Relaxed point defects in NpB2 (P6/mmm)

Each is one defect in a periodic cell, named by the atoms that it adds and removes. Nearby atoms may have rearranged, and its site needn't be the most stable one. Unless it was free, the lattice is the bulk crystal's, which may come from another functional.

Cu in place of one Np atom (B36CuNp17, net moment 50.8 μB), relaxed in r2SCAN:
54
Lattice="9.465 0 0 -4.7325 8.1969 0 4.7325 2.7323 8.0545" pbc="T T T"
Cu 4.737 8.2 0.85
B 4.737 0.906 1.967
B 3.159 1.824 1.987
B 6.316 1.824 1.987
B 0.005 3.647 1.987
B 3.153 3.649 1.967
B 6.321 3.649 1.967
B 1.585 4.555 1.973
B 4.737 4.558 1.987
B 7.889 4.555 1.973
B -1.572 6.377 1.987
B 1.581 6.377 1.987
B 0.005 7.292 1.973
B 1.586 0.916 2.081
B 7.888 0.916 2.081
B 9.47 1.829 2.077
B 4.737 6.373 2.081
B 3.155 7.286 2.077
B 6.319 7.286 2.077
Np 1.584 2.74 4.016
Np 4.737 2.735 3.968
Np 7.89 2.74 4.016
Np 0.005 5.467 4.005
Np 3.156 5.463 4.016
Np 6.318 5.462 4.016
Np -1.567 8.199 4.016
Np 1.576 8.199 4.016
Np 4.737 8.2 4.076
B 3.173 3.638 5.971
B 6.302 3.638 5.971
B 9.47 3.644 6.046
B 4.737 4.54 5.97
B 7.892 4.556 6.025
B 11.048 4.556 6.025
B 1.583 6.379 6.046
B 4.737 6.371 6.032
B 7.891 6.379 6.046
B 9.47 7.289 6.025
B 0.005 9.125 5.971
B 3.154 9.114 6.032
B 6.321 9.114 6.032
B 1.568 10.029 5.97
B 7.906 10.029 5.97
B 3.152 7.284 6.056
B 6.322 7.285 6.056
B 4.737 10.029 6.056
Np 7.838 2.737 8.028
Np 11.101 2.737 8.028
Np 3.185 5.42 8.028
Np 6.29 5.42 8.028
Np 9.47 5.467 8.032
Np 1.554 8.245 8.028
Np 4.737 8.2 8.037
Np 7.921 8.245 8.028

Cu in place of one B atom (B35CuNp18, net moment 51.9 μB), relaxed in r2SCAN:
54
Lattice="9.465 0 0 -4.7325 8.1969 0 4.7325 2.7323 8.0545" pbc="T T T"
Np 4.732 2.731 0.003
Np -3.154 5.465 0.003
Np 3.154 5.465 0.003
B 1.754 0.809 2.013
B 7.711 0.809 2.013
B 4.732 0.914 2.014
B 3.189 1.811 2.014
B 6.276 1.811 2.014
Cu 9.465 1.822 2.012
B 3.156 3.644 2.013
B 6.309 3.644 2.013
B 0 3.847 2.013
B 1.585 4.589 2.014
B 4.732 4.554 2.018
B 7.88 4.589 2.014
B -1.58 6.374 2.014
B 1.58 6.374 2.014
B 4.732 6.374 2.013
B 0 7.286 2.01
B 3.129 7.262 2.014
B 6.336 7.262 2.014
Np 4.732 2.732 4.03
Np 0 5.477 4.032
Np 3.155 5.465 4.03
Np 6.31 5.465 4.03
Np -1.567 8.191 4.032
Np 1.567 8.191 4.032
Np 1.6 2.745 4.056
Np 7.865 2.745 4.056
Np 4.732 8.171 4.056
B 3.154 3.643 6.049
B 6.311 3.643 6.049
B 9.465 3.646 6.03
B 4.732 4.554 6.049
B 7.891 4.554 6.041
B 11.039 4.554 6.041
B 1.575 6.377 6.042
B 4.732 6.376 6.049
B 7.89 6.377 6.042
B 3.153 7.289 6.041
B 6.312 7.289 6.041
B 0 9.105 6.042
B 3.153 9.106 6.03
B 6.312 9.106 6.03
B 1.579 10.015 6.041
B 4.732 10.018 6.018
B 7.886 10.015 6.041
B 9.465 7.286 6.057
Np 3.133 5.477 8.025
Np 6.332 5.477 8.025
Np 4.732 8.209 8.045
Np 0 10.904 8.025
Np 3.166 10.923 8.045
Np 6.299 10.923 8.045
